Relaxed structures: I41md NbAs(001) on P42/nmc ZrO2(001)

1 cell of NbAs(001) on 1 of ZrO2(001), with [100] along [100]; the film is strained by +4.1% and +4.1% in the plane and −3.2% along its normal. The learned potential PET-MAD placed the film on the substrate, for up to three pairs of terminations. DFT then relaxed up to 6 Å on each side of the interface, with the rest of the substrate held and the rest of the film rigid, and the same atoms of each slab alone.

The strained slab of I41md NbAs(001) alone (4 As and 4 Nb atoms), relaxed in r2SCAN+rVV10:
8
Lattice="3.5958 0 0 0 3.5958 0 0 0 22.4" pbc="T T F"
Nb 3.465 1.824 6.697
As 1.668 0.026 6.912
Nb 3.468 0.023 8.969
As 1.67 1.822 9.949
Nb 1.676 0.024 11.87
As 3.474 1.82 12.791
Nb 1.677 1.817 14.75
As 3.474 0.018 15.636
